Relaxed structures: Pm-3m HoHg(110) on P21/m NbSe3(10-1)

3 cells of HoHg(110) on 1 of NbSe3(10-1), with [001] along [010]; the film is strained by +1.2% and −4.5% in the plane and +2.1% along its normal. The learned potential PET-MAD placed the film on the substrate, for up to three pairs of terminations. DFT then relaxed up to 6 Å on each side of the interface, with the rest of the substrate held and the rest of the film rigid, and the same atoms of each slab alone.

The interface (15 Hg, 15 Ho, 12 Nb and 36 Se atoms), relaxed in r2SCAN+rVV10:
78
Lattice="3.4961 0 0 0 15.7132 0 0 0 43.2" pbc="T T F"
Se 0.871 10.435 6.547
Se 2.621 0.285 7.349
Se 2.625 3.037 7.346
Se 2.62 13.089 7.475
Se 2.622 5.494 7.595
Se 0.872 8.609 8.06
Nb 2.621 10.558 8.538
Nb 0.873 14.638 8.746
Nb 0.875 4.132 9.033
Se 0.874 1.555 9.946
Se 0.874 11.928 9.951
Se 0.872 6.611 10.228
Se 2.62 14.702 10.733
Se 2.623 4.042 11.017
Se 2.623 9.361 11.018
Nb 2.622 1.464 11.921
Nb 2.622 6.655 12.214
Nb 0.874 10.735 12.426
Se 2.622 12.691 12.869
Se 0.874 0.094 13.348
Se 0.874 8.205 13.506
Se 0.874 2.555 13.619
Se 0.874 5.288 13.634
Se 2.622 10.879 14.412
Se 0.874 13.804 16.031
Se 2.622 3.681 16.81
Se 2.622 6.415 16.825
Se 2.622 0.764 16.937
Se 2.622 8.875 17.096
Se 0.874 11.991 17.575
Nb 2.622 13.948 18.018
Nb 0.874 2.314 18.23
Nb 0.874 7.505 18.523
Se 0.881 4.897 19.489
Se 0.876 15.231 19.48
Se 0.878 9.965 19.729
Se 2.623 2.377 20.128
Se 2.623 7.379 20.514
Se 2.634 12.675 20.597
Nb 2.631 4.657 21.489
Nb 2.625 9.992 21.683
Nb 0.89 14.014 22.06
Se 2.64 0.314 22.157
Se 0.887 3.092 22.894
Se 0.887 5.948 23.01
Se 0.885 11.489 23.087
Se 0.863 8.663 23.21
Se 2.64 14 24.194
Ho 0.897 0.573 24.355
Ho 0.922 4.497 25.393
Ho 0.94 9.914 25.645
Hg 2.676 7.132 25.992
Hg 2.665 2.126 26.251
Hg 2.688 12.41 26.306
Hg 2.684 14.887 28.238
Hg 2.685 4.373 28.372
Ho 0.938 6.968 28.464
Hg 2.687 9.537 28.458
Ho 0.928 1.712 28.634
Ho 0.934 12.281 28.661
Hg 2.681 1.808 31.15
Ho 0.933 4.426 31.15
Hg 2.681 7.045 31.15
Ho 0.933 9.664 31.15
Hg 2.681 12.283 31.15
Ho 0.933 14.902 31.15
Ho 0.935 1.8 33.832
Ho 0.935 7.038 33.832
Ho 0.935 12.276 33.832
Hg 2.681 4.422 33.852
Hg 2.681 9.66 33.852
Hg 2.681 14.897 33.852
Ho 0.931 4.413 36.509
Ho 0.931 9.651 36.509
Ho 0.931 14.889 36.509
Hg 2.676 1.795 36.57
Hg 2.676 7.033 36.57
Hg 2.676 12.271 36.57

The strained slab of Pm-3m HoHg(110) alone (15 Hg and 15 Ho atoms), relaxed in r2SCAN+rVV10:
30
Lattice="3.4961 0 0 0 15.7132 0 0 0 24" pbc="T T F"
Hg 2.71 1.68 6.814
Ho 0.962 4.299 6.789
Hg 2.71 6.918 6.814
Ho 0.962 9.537 6.788
Hg 2.71 12.155 6.814
Ho 0.962 14.774 6.789
Ho 0.962 1.681 9.398
Hg 2.71 4.299 9.365
Ho 0.962 6.918 9.398
Hg 2.71 9.537 9.364
Ho 0.962 12.156 9.398
Hg 2.71 14.774 9.365
Hg 2.71 1.685 12.005
Ho 0.962 4.303 12.005
Hg 2.71 6.922 12.005
Ho 0.962 9.541 12.005
Hg 2.71 12.16 12.005
Ho 0.962 14.779 12.005
Ho 0.965 1.677 14.687
Hg 2.71 4.299 14.706
Ho 0.965 6.915 14.687
Hg 2.71 9.537 14.706
Ho 0.965 12.153 14.687
Hg 2.71 14.774 14.706
Hg 2.705 1.672 17.425
Ho 0.961 4.29 17.364
Hg 2.705 6.91 17.425
Ho 0.961 9.528 17.364
Hg 2.705 12.148 17.425
Ho 0.961 14.766 17.364
